Relaxed surfaces of YMn2GeC (Cmcm)

Miller indices refer to the conventional cell with roughly a = 3.7 Å, b = 10.7 Å, c = 7.1 Å. A slab's termination, or an adsorbate's site, needn't be the most stable one. Unless it was free, the lattice is the bulk crystal's, which may come from another functional.

A (010) slab with Ge4 beyond the crystal's formula (8 C, 12 Ge, 16 Mn and 8 Y atoms), relaxed in r2SCAN:
44
Lattice="7.3866 0 0 3.6933 7.3255 0 0 0 26.6594" pbc="T T F"
Ge 3.125 1.828 7.596
Ge 7.955 1.834 7.596
Ge 5.54 5.219 7.907
Ge 9.233 5.769 7.907
Mn 3.521 4.053 8.659
Mn 7.558 4.056 8.663
Mn 3.866 6.935 8.659
Mn 7.215 6.932 8.663
Y 5.54 1.831 10.039
Y 1.847 1.831 10.318
C 0.017 0.014 10.485
C 3.677 0.017 10.487
C 3.676 3.649 10.485
C 7.403 3.646 10.487
Y 5.537 5.468 10.977
Y 9.237 5.52 10.977
Mn 3.711 0.389 12.35
Mn 7.369 0.391 12.348
Mn 3.711 3.271 12.348
Mn 7.369 3.273 12.35
Ge 1.847 1.831 13.24
Ge 5.54 1.831 13.189
Ge 7.387 5.494 13.419
Ge 3.693 5.494 13.47
Mn 5.522 4.054 14.312
Mn 9.251 4.052 14.31
Mn 5.522 6.936 14.31
Mn 9.251 6.934 14.312
Y 7.383 1.805 15.683
Y 3.697 1.857 15.683
C 5.557 3.676 16.175
C 9.217 3.68 16.173
C 5.556 7.308 16.173
C 9.216 7.312 16.175
Y 7.387 5.494 16.341
Y 3.693 5.494 16.62
Mn 2.018 0.393 17.997
Mn 5.368 0.39 18
Mn 1.675 3.27 17.997
Mn 5.712 3.272 18
Ge 7.386 1.557 18.753
Ge 3.693 2.106 18.753
Ge 6.108 5.497 19.063
Ge 8.665 5.491 19.063

A (010) slab with Ge2 beyond the crystal's formula (8 C, 10 Ge, 16 Mn and 8 Y atoms), relaxed in r2SCAN:
42
Lattice="7.3255 0 0 0 7.3866 0 0 0 26.6594" pbc="T T F"
Ge 5.495 7.385 7.72
Ge 1.848 1.772 7.868
Ge 1.815 5.612 7.867
Mn 0.46 3.679 8.636
Mn 3.203 3.706 8.636
Mn 0.346 0.01 8.675
Mn 3.317 7.374 8.674
Y 5.491 1.845 10.199
Y 5.497 5.543 10.199
C 7.322 0.004 10.53
C 3.722 3.696 10.456
C 7.266 3.687 10.455
C 3.666 7.385 10.528
Y 1.829 1.849 10.962
Y 1.833 5.536 10.962
Mn 4.055 3.695 12.34
Mn 6.934 3.694 12.34
Mn 4.049 7.385 12.365
Mn 6.939 7.386 12.366
Ge 5.494 1.843 13.214
Ge 5.494 5.543 13.222
Ge 1.832 3.697 13.445
Ge 1.832 7.384 13.437
Mn 0.392 1.846 14.32
Mn 3.271 1.845 14.32
Mn 0.386 5.541 14.294
Mn 3.277 5.541 14.295
Y 5.492 0.004 15.697
Y 5.496 3.691 15.698
C 0.003 5.536 16.129
C 3.659 5.542 16.131
C 3.602 1.843 16.204
C 0.06 1.853 16.204
Y 1.834 3.696 16.46
Y 1.827 7.383 16.46
Mn 4.122 1.833 18.024
Mn 6.866 1.862 18.024
Mn 6.98 5.529 17.984
Mn 4.008 5.554 17.985
Ge 5.475 3.768 18.791
Ge 5.513 7.314 18.792
Ge 1.831 5.541 18.939

A (010) slab with Ge4Mn4 beyond the crystal's formula (8 C, 12 Ge, 20 Mn and 8 Y atoms), relaxed in r2SCAN:
48
Lattice="7.3866 0 0 3.6933 7.3255 0 0 0 28.3182" pbc="T T F"
Mn 7.387 0.494 7.87
Mn 7.387 3.169 7.87
Ge 2.073 1.832 8.434
Ge 5.314 1.831 8.434
Ge 3.692 5.456 8.754
Ge 7.387 5.532 8.754
Mn 5.529 4.077 9.534
Mn 9.244 4.077 9.537
Mn 5.551 6.911 9.534
Mn 9.222 6.911 9.537
Y 3.693 1.831 10.99
Y 7.387 1.831 10.972
C 1.853 0.001 11.319
C 5.534 0.003 11.322
C 1.853 3.66 11.322
C 5.533 3.661 11.319
Y 3.693 5.499 11.815
Y 7.387 5.489 11.815
Mn 1.844 0.402 13.179
Mn 5.542 0.402 13.183
Mn 1.844 3.261 13.183
Mn 5.542 3.26 13.179
Ge 3.693 1.831 14.039
Ge 7.387 1.831 14.036
Ge 5.54 5.494 14.275
Ge 9.233 5.494 14.272
Mn 3.696 4.065 15.129
Mn 7.384 4.065 15.133
Mn 3.696 6.923 15.133
Mn 7.384 6.924 15.129
Y 1.846 1.826 16.497
Y 5.54 1.837 16.497
C 3.687 3.665 16.989
C 7.393 3.664 16.992
C 7.393 7.323 16.989
C 11.073 7.324 16.992
Y 5.54 5.494 17.339
Y 9.233 5.494 17.322
Mn 3.704 0.413 18.774
Mn 7.375 0.414 18.777
Mn 3.682 3.249 18.774
Mn 7.398 3.249 18.777
Ge 5.539 1.794 19.557
Ge 1.847 1.869 19.557
Ge 3.465 5.493 19.882
Ge 7.614 5.495 19.882
Mn 5.54 4.158 20.441
Mn 5.54 6.831 20.441

A (010) slab with Ge4Mn6 beyond the crystal's formula (8 C, 12 Ge, 22 Mn and 8 Y atoms, net moment 0.3 μB), relaxed in r2SCAN:
50
Lattice="7.3255 0 0 0 7.3866 0 0 0 28.3182" pbc="T T F"
Mn 4.152 0 7.713
Mn 6.912 0 7.691
Mn 4.001 3.694 7.66
Ge 5.57 1.964 8.379
Ge 5.571 5.423 8.378
Ge 1.855 0 8.661
Ge 1.725 3.694 8.749
Mn 3.259 1.87 9.53
Mn 3.26 5.517 9.531
Mn 0.406 1.837 9.566
Mn 0.405 5.55 9.567
Y 5.485 0 10.97
Y 5.501 3.694 10.976
C 3.667 1.849 11.345
C 3.666 5.538 11.347
C 7.315 1.847 11.39
C 7.315 5.539 11.393
Y 1.832 3.695 11.825
Y 1.832 7.386 11.794
Mn 4.068 1.847 13.188
Mn 6.92 1.841 13.214
Mn 4.067 5.54 13.192
Mn 6.919 5.546 13.219
Ge 5.486 0.003 14.039
Ge 5.491 3.69 14.034
Ge 1.836 1.844 14.268
Ge 1.831 5.543 14.273
Mn 0.4 0.007 15.099
Mn 3.256 0 15.124
Mn 0.401 3.687 15.095
Mn 3.256 3.694 15.121
Y 5.49 1.848 16.518
Y 5.49 5.539 16.487
C 0.006 -0.001 16.928
C 0.007 3.694 16.926
C 3.656 3.695 16.968
C 3.656 7.385 16.971
Y 1.837 1.847 17.341
Y 1.821 5.54 17.335
Mn 6.915 0.009 18.747
Mn 6.916 3.684 18.746
Mn 4.065 3.716 18.781
Mn 4.066 7.364 18.782
Ge 5.597 5.54 19.563
Ge 5.467 1.847 19.651
Ge 1.752 3.811 19.928
Ge 1.753 7.27 19.926
Mn 0.412 1.847 20.616
Mn 3.17 1.847 20.594
Mn 3.322 5.54 20.649

A (010) slab with Y4 beyond the crystal's formula (8 C, 8 Ge, 16 Mn and 12 Y atoms), relaxed in r2SCAN:
44
Lattice="7.3255 0 0 0 7.3866 0 0 0 27.2696" pbc="T T F"
Y 5.494 3.915 7.782
Y 5.494 7.165 7.782
C 3.709 5.54 8.035
C 7.279 5.54 8.035
Y 1.831 3.91 8.525
Y 1.831 7.169 8.525
Mn 4.092 1.847 9.777
Mn 6.896 1.847 9.777
Mn 4.056 5.54 9.971
Mn 6.932 5.54 9.971
Ge 5.494 0.015 10.784
Ge 5.494 3.678 10.784
Ge 1.831 1.847 10.883
Ge 1.831 5.54 11.041
Mn 0.408 0.021 11.808
Mn 3.255 0.021 11.808
Mn 0.408 3.672 11.808
Mn 3.255 3.672 11.808
Y 5.494 1.847 13.232
Y 5.494 5.54 13.239
C 0 0 13.635
C 3.663 0 13.635
C 0 3.693 13.635
C 3.663 3.693 13.635
Y 1.831 1.847 14.031
Y 1.831 5.54 14.038
Mn 4.07 3.715 15.462
Mn 6.918 3.715 15.462
Mn 4.07 7.365 15.462
Mn 6.918 7.365 15.462
Ge 5.494 1.847 16.229
Ge 5.494 5.54 16.388
Ge 1.831 3.709 16.486
Ge 1.831 7.371 16.486
Mn 0.393 1.847 17.299
Mn 3.269 1.847 17.299
Mn 0.43 5.54 17.493
Mn 3.233 5.54 17.493
Y 5.494 0.217 18.746
Y 5.494 3.476 18.746
C 0.046 1.847 19.235
C 3.616 1.847 19.235
Y 1.831 0.221 19.488
Y 1.831 3.472 19.488

A (010) slab with Y2 beyond the crystal's formula (8 C, 8 Ge, 16 Mn and 10 Y atoms), relaxed in r2SCAN:
42
Lattice="3.6933 0 0 0 14.6509 0 0 0 27.2696" pbc="T T F"
Y 0 12.842 7.816
C 1.847 11.078 8.112
C 1.847 14.595 8.141
Y 0 9.515 8.547
Y 0 1.508 8.597
Mn 1.847 4.044 9.839
Mn 1.847 6.926 9.795
Mn 1.847 11.446 9.986
Mn 1.847 14.211 10.007
Ge 0 5.488 10.662
Ge 1.847 9.162 10.943
Ge 0 12.83 10.86
Ge 1.847 1.824 11.008
Mn 0 7.728 11.747
Mn 0 3.26 11.8
Mn 0 10.589 11.81
Mn 0 0.404 11.865
Y 1.847 5.483 13.209
Y 1.847 12.833 13.272
C 0 3.663 13.635
C 0 7.302 13.57
C 0 10.989 13.635
C 0 0.025 13.699
Y 1.847 9.145 13.998
Y 1.847 1.843 14.06
Mn 0 6.922 15.404
Mn 0 4.066 15.469
Mn 0 11.389 15.46
Mn 0 14.249 15.523
Ge 1.847 5.503 16.262
Ge 1.847 12.816 16.328
Ge 0 9.147 16.411
Ge 0 1.838 16.607
Mn 1.847 7.766 17.263
Mn 1.847 10.532 17.284
Mn 1.847 3.283 17.431
Mn 1.847 0.401 17.475
Y 0 5.818 18.672
Y 0 12.462 18.723
C 1.847 7.381 19.129
C 1.847 10.9 19.158
Y 0 9.135 19.454

A (010) slab (4 C, 4 Ge, 8 Mn and 4 Y atoms), relaxed in r2SCAN:
20
Lattice="3.6933 0 0 0 7.3255 0 0 0 26.1708" pbc="T T F"
Ge 0 1.831 7.527
Mn 1.847 0.419 8.387
Mn 1.847 3.244 8.387
Y 0 5.494 9.977
C 1.847 3.717 10.231
C 1.847 7.271 10.231
Y 0 1.831 10.699
Mn 1.847 4.05 12.109
Mn 1.847 6.939 12.109
Ge 0 5.494 12.978
Ge 1.847 1.831 13.193
Mn 0 0.387 14.062
Mn 0 3.276 14.062
Y 1.847 5.494 15.472
C 0 0.055 15.94
C 0 3.608 15.94
Y 1.847 1.831 16.194
Mn 0 4.081 17.784
Mn 0 6.907 17.784
Ge 1.847 5.494 18.644

A (010) slab with Y2 beyond the crystal's formula (10 C, 10 Ge, 20 Mn and 12 Y atoms), relaxed in r2SCAN:
52
Lattice="3.6933 0 0 0 14.6509 0 0 0 31.7284" pbc="T T F"
Ge 0 9.016 7.529
Mn 1.847 10.453 8.349
Mn 1.847 7.63 8.391
Y 0 12.543 9.918
Y 0 5.453 10.008
C 1.847 10.991 10.199
C 1.847 7.211 10.254
C 1.847 3.672 10.365
Y 0 9.063 10.713
Y 0 2.092 10.767
Mn 1.847 14.235 11.973
Mn 1.847 6.928 12.141
Mn 1.847 11.37 12.093
Mn 1.847 4.079 12.216
Ge 0 5.513 13.038
Ge 0 12.806 12.959
Ge 1.847 1.8 13.202
Ge 1.847 9.161 13.221
Mn 0 0.397 14.01
Mn 0 3.26 14.036
Mn 0 10.581 14.037
Mn 0 7.742 14.071
Y 1.847 12.808 15.43
Y 1.847 5.496 15.472
C 0 14.641 15.827
C 0 3.663 15.864
C 0 7.336 15.901
C 0 10.988 15.865
Y 1.847 1.83 16.257
Y 1.847 9.168 16.299
Mn 0 4.066 17.692
Mn 0 6.929 17.719
Mn 0 11.396 17.692
Mn 0 14.235 17.658
Ge 1.847 5.525 18.526
Ge 1.847 12.816 18.507
Ge 0 1.813 18.691
Ge 0 9.171 18.77
Mn 1.847 3.247 19.513
Mn 1.847 0.398 19.588
Mn 1.847 10.607 19.636
Mn 1.847 7.741 19.756
Y 0 5.235 20.962
Y 0 12.914 21.016
C 1.847 3.654 21.364
C 1.847 0.115 21.474
C 1.847 10.985 21.53
Y 0 1.873 21.721
Y 0 9.434 21.811
Mn 1.847 14.346 23.338
Mn 1.847 11.524 23.38
Ge 0 12.961 24.2

A (010) slab with C2Y2 beyond the crystal's formula (12 C, 10 Ge, 20 Mn and 12 Y atoms), relaxed in r2SCAN:
54
Lattice="3.6933 0 0 0 14.6509 0 0 0 31.7284" pbc="T T F"
Ge 0 9.161 7.533
Mn 1.847 7.724 8.371
Mn 1.847 10.594 8.374
Y 0 5.472 9.987
Y 0 12.845 9.992
C 1.847 7.217 10.226
C 1.847 11.099 10.23
C 1.847 3.672 10.43
C 1.847 14.644 10.433
Y 0 9.159 10.695
Y 0 1.83 10.781
Mn 1.847 6.915 12.104
Mn 1.847 11.403 12.108
Mn 1.847 4.043 12.156
Mn 1.847 14.269 12.161
Ge 0 5.468 12.983
Ge 0 12.847 12.993
Ge 1.847 1.831 13.216
Ge 1.847 9.159 13.187
Mn 0 0.407 14.047
Mn 0 3.257 14.039
Mn 0 7.723 14.024
Mn 0 10.592 14.031
Y 1.847 5.495 15.451
Y 1.847 12.82 15.465
C 0 0.006 15.876
C 0 3.663 15.866
C 0 7.321 15.855
C 0 10.989 15.865
Y 1.847 1.832 16.28
Y 1.847 9.158 16.266
Mn 0 4.07 17.692
Mn 0 6.92 17.684
Mn 0 11.385 17.699
Mn 0 14.255 17.707
Ge 1.847 5.496 18.515
Ge 1.847 12.819 18.544
Ge 0 1.859 18.747
Ge 0 9.131 18.738
Mn 1.847 0.412 19.626
Mn 1.847 3.284 19.575
Mn 1.847 7.709 19.57
Mn 1.847 10.574 19.623
Y 0 5.498 20.949
Y 0 12.819 21.036
C 1.847 3.655 21.3
C 1.847 7.333 21.297
C 1.847 0.11 21.504
C 1.847 10.878 21.501
Y 0 1.855 21.743
Y 0 9.133 21.738
Mn 1.847 11.384 23.357
Mn 1.847 14.254 23.36
Ge 0 12.818 24.197

A (010) slab with C2Y4 beyond the crystal's formula (10 C, 8 Ge, 16 Mn and 12 Y atoms), relaxed in r2SCAN:
46
Lattice="3.6933 0 0 0 14.6509 0 0 0 27.2696" pbc="T T F"
Y 0 5.047 7.67
Y 0 12.858 7.817
C 1.847 3.6 8.038
C 1.847 11.093 8.094
C 1.847 14.559 8.209
Y 0 9.484 8.502
Y 0 1.757 8.59
Mn 1.847 6.912 9.69
Mn 1.847 3.992 9.919
Mn 1.847 11.441 9.974
Mn 1.847 14.265 9.971
Ge 0 5.472 10.684
Ge 0 12.872 10.832
Ge 1.847 9.142 10.921
Ge 1.847 1.803 11.037
Mn 0 7.727 11.723
Mn 0 3.25 11.815
Mn 0 10.596 11.799
Mn 0 0.416 11.902
Y 1.847 5.484 13.173
Y 1.847 12.827 13.282
C 0 7.318 13.54
C 0 3.664 13.637
C 0 10.99 13.637
C 0 0.01 13.734
Y 1.847 9.153 13.991
Y 1.847 1.844 14.1
Mn 0 6.912 15.371
Mn 0 4.078 15.459
Mn 0 11.383 15.474
Mn 0 14.252 15.55
Ge 1.847 5.525 16.236
Ge 0 9.107 16.442
Ge 1.847 12.837 16.352
Ge 0 1.856 16.59
Mn 1.847 7.714 17.302
Mn 1.847 10.538 17.3
Mn 1.847 3.336 17.354
Mn 1.847 0.416 17.583
Y 0 5.571 18.683
Y 0 12.495 18.771
C 1.847 7.42 19.065
C 1.847 3.728 19.235
C 1.847 10.886 19.179
Y 0 9.121 19.457
Y 0 2.281 19.603

A (010) slab with C2Y2 beyond the crystal's formula (6 C, 4 Ge, 8 Mn and 6 Y atoms), relaxed in r2SCAN:
24
Lattice="3.6933 0 0 0 7.3255 0 0 0 27.2696" pbc="T T F"
Y 0 5.494 7.795
C 1.847 3.738 8.139
C 1.847 7.251 8.139
Y 0 1.831 8.515
Mn 1.847 4.044 9.924
Mn 1.847 6.944 9.924
Ge 0 5.494 10.772
Ge 1.847 1.831 10.986
Mn 0 0.401 11.809
Mn 0 3.262 11.809
Y 1.847 5.494 13.231
C 0 0 13.637
C 0 3.663 13.637
Y 1.847 1.831 14.043
Mn 0 4.063 15.465
Mn 0 6.925 15.465
Ge 1.847 5.494 16.288
Ge 0 1.831 16.502
Mn 1.847 0.382 17.35
Mn 1.847 3.281 17.35
Y 0 5.494 18.759
C 1.847 0.075 19.135
C 1.847 3.588 19.135
Y 0 1.831 19.479

A (010) slab with Ge2Mn4Y4 beyond the crystal's formula (6 C, 8 Ge, 16 Mn and 10 Y atoms), relaxed in r2SCAN:
40
Lattice="3.6933 0 0 0 14.6509 0 0 0 27.2696" pbc="T T F"
Y 0 13.07 7.733
C 1.847 14.577 8.065
Y 0 1.596 8.647
Y 0 9.26 8.687
Mn 1.847 11.409 9.746
Mn 1.847 6.956 9.815
Mn 1.847 4.037 9.851
Mn 1.847 14.219 9.987
Ge 0 5.492 10.659
Ge 0 12.79 10.774
Ge 1.847 1.814 11.017
Ge 1.847 9.207 10.989
Mn 0 7.733 11.75
Mn 0 0.379 11.844
Mn 0 3.259 11.798
Mn 0 10.587 11.817
Y 1.847 5.493 13.209
Y 1.847 12.828 13.242
C 0 3.662 13.629
C 0 7.319 13.578
C 0 10.988 13.63
C 0 0.006 13.681
Y 1.847 1.831 14.049
Y 1.847 9.148 14.017
Mn 0 6.945 15.414
Mn 0 11.389 15.444
Mn 0 4.066 15.46
Mn 0 14.243 15.509
Ge 1.847 5.51 16.241
Ge 1.847 12.77 16.271
Ge 0 9.185 16.485
Ge 0 1.833 16.599
Mn 1.847 7.756 17.272
Mn 1.847 0.37 17.445
Mn 1.847 3.289 17.406
Mn 1.847 10.565 17.512
Y 0 5.727 18.61
Y 0 12.714 18.573
C 1.847 7.402 19.194
Y 0 8.909 19.525

A (010) slab with Ge2Mn4Y4 beyond the crystal's formula (8 C, 10 Ge, 20 Mn and 12 Y atoms), relaxed in r2SCAN:
50
Lattice="3.6933 0 0 0 14.6509 0 0 0 31.7284" pbc="T T F"
Ge 0 9.153 7.53
Mn 1.847 7.743 8.357
Mn 1.847 10.565 8.353
Y 0 5.7 9.955
Y 0 12.612 9.952
C 1.847 7.271 10.221
C 1.847 11.042 10.216
Y 0 9.157 10.714
Y 0 1.833 10.901
Mn 1.847 4.073 12.01
Mn 1.847 14.242 12.009
Mn 1.847 6.916 12.112
Mn 1.847 11.396 12.108
Ge 0 5.499 12.981
Ge 0 12.814 12.979
Ge 1.847 1.832 13.218
Ge 1.847 9.157 13.188
Mn 0 0.402 14.026
Mn 0 3.259 14.038
Mn 0 7.733 14.043
Mn 0 10.582 14.033
Y 1.847 5.503 15.453
Y 1.847 12.811 15.455
C 0 0 15.849
C 0 3.663 15.864
C 0 7.325 15.878
C 0 10.988 15.864
Y 1.847 1.823 16.274
Y 1.847 9.166 16.272
Mn 0 4.066 17.69
Mn 0 6.923 17.701
Mn 0 11.395 17.694
Mn 0 14.244 17.685
Ge 1.847 5.493 18.509
Ge 1.847 12.82 18.539
Ge 0 1.827 18.747
Ge 0 9.163 18.747
Mn 1.847 0.41 19.616
Mn 1.847 10.581 19.618
Mn 1.847 3.253 19.719
Mn 1.847 7.734 19.717
Y 0 5.494 20.827
Y 0 12.819 21.013
C 1.847 0.054 21.506
C 1.847 10.934 21.511
Y 0 1.625 21.773
Y 0 9.364 21.774
Mn 1.847 11.41 23.374
Mn 1.847 14.233 23.371
Ge 0 12.822 24.197
